Relaxed structures: Fm-3m ZrO2(110) on Fm-3m MgS(100)

3 cells of ZrO2(110) on 4 of MgS(100), with [001] along [001]; the film is strained by +2.0% and −3.9% in the plane and +2.1% along its normal. The learned potential PET-MAD placed the film on the substrate, for up to three pairs of terminations. DFT then relaxed up to 6 Å on each side of the interface, with the rest of the substrate held and the rest of the film rigid, and the same atoms of each slab alone.

The interface (28 Mg, 66 O, 28 S and 33 Zr atoms), relaxed in r2SCAN+rVV10:
155
Lattice="3.6629 3.6629 0 -7.3259 7.3259 0 0 0 50.4" pbc="T T F"
S -1.833 5.491 6.749
S 1.83 5.491 6.749
S -5.496 9.153 6.749
S -1.833 9.153 6.749
Mg -0.003 3.662 6.932
Mg 3.66 3.662 6.932
Mg -3.666 7.325 6.932
Mg -0.003 7.325 6.932
Mg 1.831 1.831 9.36
S -0.001 3.66 9.44
Mg -1.832 5.494 9.36
Mg 1.831 5.494 9.36
S -3.664 7.323 9.44
S -0.001 7.323 9.44
Mg -1.832 9.156 9.36
S -3.664 10.986 9.44
Mg 0 0 12.004
S -1.831 1.832 12.004
S 1.831 1.832 12.004
Mg -3.663 3.663 12.004
Mg 0 3.663 12.004
S -5.494 5.494 12.004
S -1.831 5.494 12.004
Mg -3.663 7.326 12.004
S 0 0 14.594
Mg -1.831 1.832 14.594
Mg 1.831 1.832 14.594
S -3.663 3.663 14.594
S 0 3.663 14.594
Mg -5.494 5.494 14.594
Mg -1.831 5.494 14.594
S -3.663 7.326 14.594
Mg 0 0 17.184
S -1.831 1.832 17.184
S 1.831 1.832 17.184
Mg -3.663 3.663 17.184
Mg 0 3.663 17.184
S -5.494 5.494 17.184
S -1.831 5.494 17.184
Mg -3.663 7.326 17.184
S -3.642 7.357 19.713
Mg 1.761 1.832 19.777
Mg -1.827 1.854 19.828
S 0.008 3.675 19.755
Mg -5.449 5.524 19.75
Mg -1.821 5.455 19.796
S -0.038 7.344 19.811
S -3.663 10.927 19.839
Mg -3.605 7.441 22.088
S -1.805 1.874 22.338
Mg 0.1 3.718 22.34
S -1.887 5.507 22.379
S -5.559 9.05 22.376
S -5.37 5.569 22.582
Mg -0.07 7.271 22.602
Mg -3.765 10.797 22.589
O 0.131 3.54 24.333
O -3.452 10.649 24.652
O -3.707 4.089 24.755
Zr 0.604 1.63 25.068
Zr -4.1 6.265 25.126
O -4.677 8.233 25.064
Zr -1.649 3.964 25.184
O -2.103 6.071 25.189
O -1.459 1.894 25.327
Zr -3.715 9.506 26.434
O -5.28 5.438 26.489
Zr -1.089 7.035 26.649
O 1.526 2.687 26.706
O -0.592 4.848 26.802
O -3.342 7.267 26.906
O 0.004 0.616 27.012
O -2.66 3.299 27.029
Zr 1.602 4.866 27.112
O -4.126 9.088 28.608
Zr 1.011 1.77 28.749
O -1.103 2.199 28.715
O -1.542 6.527 28.666
O 0.74 4.023 28.838
Zr -1.515 4.303 28.77
O -3.496 4.809 28.818
Zr -3.868 6.8 28.861
O -5.839 7.138 28.882
O 0.068 0.931 30.59
O 1.873 2.735 30.59
O -2.374 3.373 30.59
Zr 1.581 4.886 30.591
O -0.569 5.177 30.59
O -4.816 5.815 30.59
Zr -0.861 7.328 30.591
O -3.011 7.619 30.59
Zr -3.303 9.77 30.591
Zr 0.97 1.833 32.426
O -1.18 2.124 32.425
O 0.678 3.983 32.425
Zr -1.472 4.275 32.426
O -3.622 4.566 32.425
O -1.764 6.425 32.425
Zr -3.914 6.717 32.426
O -6.064 7.008 32.425
O -4.206 8.867 32.425
O 0.068 0.931 34.26
O 1.873 2.735 34.26
O -2.374 3.373 34.26
Zr 1.581 4.886 34.26
O -0.569 5.177 34.26
O -4.816 5.815 34.26
Zr -0.861 7.328 34.26
O -3.011 7.619 34.26
Zr -3.303 9.77 34.26
Zr 0.97 1.833 36.095
O -1.18 2.124 36.094
O 0.678 3.983 36.094
Zr -1.472 4.275 36.095
O -3.622 4.566 36.094
O -1.764 6.425 36.094
Zr -3.914 6.717 36.095
O -6.064 7.008 36.094
O -4.206 8.867 36.094
O 0.068 0.931 37.929
O 1.873 2.735 37.929
O -2.374 3.373 37.929
Zr 1.581 4.886 37.929
O -0.569 5.177 37.929
O -4.816 5.815 37.929
Zr -0.861 7.328 37.929
O -3.011 7.619 37.929
Zr -3.303 9.77 37.929
Zr 0.989 1.854 39.623
Zr -1.453 4.296 39.623
Zr -3.895 6.738 39.623
O -1 2.305 39.702
O -3.442 4.747 39.702
O -5.884 7.189 39.702
O 0.835 4.136 39.848
O -1.607 6.578 39.848
O -4.049 9.02 39.848
O 1.383 2.243 41.663
O -1.059 4.685 41.663
O -3.501 7.127 41.663
O 3.197 4.056 41.773
O 0.755 6.498 41.773
O -1.687 8.94 41.773
Zr 1.155 4.455 42.012
Zr -1.287 6.897 42.012
Zr -3.729 9.339 42.012
Zr 0.509 1.369 43.282
Zr -1.933 3.811 43.282
Zr -4.375 6.253 43.282
O 0.217 3.52 43.584
O -2.225 5.962 43.584
O -4.667 8.404 43.584
O -1.531 1.768 43.672
O -3.973 4.21 43.672
O -6.415 6.652 43.672

The strained slab of Fm-3m ZrO2(110) alone (66 O and 33 Zr atoms), relaxed in r2SCAN+rVV10:
99
Lattice="3.6629 3.6629 0 -7.3259 7.3259 0 0 0 32" pbc="T T F"
O 1.032 4.349 6.604
O -1.41 6.791 6.604
O -3.853 9.232 6.604
O -0.727 2.59 6.687
O -3.169 5.032 6.687
O -5.611 7.474 6.688
Zr 1.42 2.295 6.98
Zr -1.021 4.737 6.98
Zr -3.463 7.179 6.98
Zr 1.991 5.308 8.256
Zr -0.451 7.75 8.256
Zr -2.893 10.192 8.257
O 2.378 3.253 8.507
O -0.064 5.695 8.507
O -2.506 8.137 8.507
O 0.529 1.405 8.591
O -1.912 3.847 8.591
O -4.354 6.288 8.591
O -1.341 1.976 10.416
O -3.782 4.419 10.416
O -6.224 6.861 10.416
O 0.496 3.813 10.547
O -1.946 6.255 10.547
O -4.388 8.697 10.547
Zr 0.949 1.824 10.622
Zr -1.492 4.266 10.622
Zr -3.934 6.708 10.622
O 0.07 0.945 12.328
O 1.874 2.749 12.328
O -2.372 3.387 12.328
Zr 1.583 4.9 12.329
O -0.568 5.191 12.328
O -4.814 5.829 12.328
Zr -0.859 7.342 12.329
O -3.01 7.633 12.328
Zr -3.301 9.784 12.329
Zr 0.972 1.848 14.163
O -1.178 2.138 14.162
O 0.68 3.997 14.162
Zr -1.47 4.29 14.163
O -3.62 4.58 14.162
O -1.762 6.439 14.162
Zr -3.912 6.732 14.163
O -6.062 7.022 14.162
O -4.204 8.881 14.162
O 0.07 0.945 15.997
O 1.874 2.749 15.997
O -2.372 3.387 15.997
Zr 1.583 4.9 15.998
O -0.568 5.191 15.997
O -4.814 5.829 15.997
Zr -0.859 7.342 15.998
O -3.01 7.633 15.997
Zr -3.301 9.784 15.998
Zr 0.972 1.848 17.832
O -1.178 2.138 17.832
O 0.68 3.997 17.832
Zr -1.47 4.29 17.832
O -3.62 4.58 17.832
O -1.762 6.439 17.832
Zr -3.912 6.732 17.832
O -6.062 7.022 17.832
O -4.204 8.881 17.832
O 0.07 0.945 19.666
O 1.874 2.749 19.666
O -2.372 3.387 19.666
Zr 1.583 4.9 19.667
O -0.568 5.191 19.666
O -4.814 5.829 19.666
Zr -0.859 7.342 19.667
O -3.01 7.633 19.666
Zr -3.301 9.784 19.667
Zr 0.991 1.868 21.361
O -0.998 2.319 21.439
Zr -1.451 4.31 21.361
O -3.44 4.761 21.439
Zr -3.893 6.752 21.361
O -5.882 7.203 21.439
O 0.837 4.15 21.586
O -1.606 6.592 21.586
O -4.048 9.034 21.586
O 1.385 2.257 23.4
O -1.057 4.699 23.4
O -3.499 7.141 23.4
O 3.199 4.07 23.511
O 0.757 6.512 23.511
O -1.685 8.954 23.511
Zr 1.156 4.469 23.749
Zr -1.285 6.911 23.749
Zr -3.728 9.353 23.749
Zr 0.511 1.384 25.019
Zr -1.931 3.825 25.019
Zr -4.373 6.267 25.019
O 0.219 3.534 25.321
O -2.223 5.976 25.321
O -4.665 8.418 25.321
O -1.529 1.782 25.409
O -3.971 4.224 25.409
O -6.413 6.666 25.409
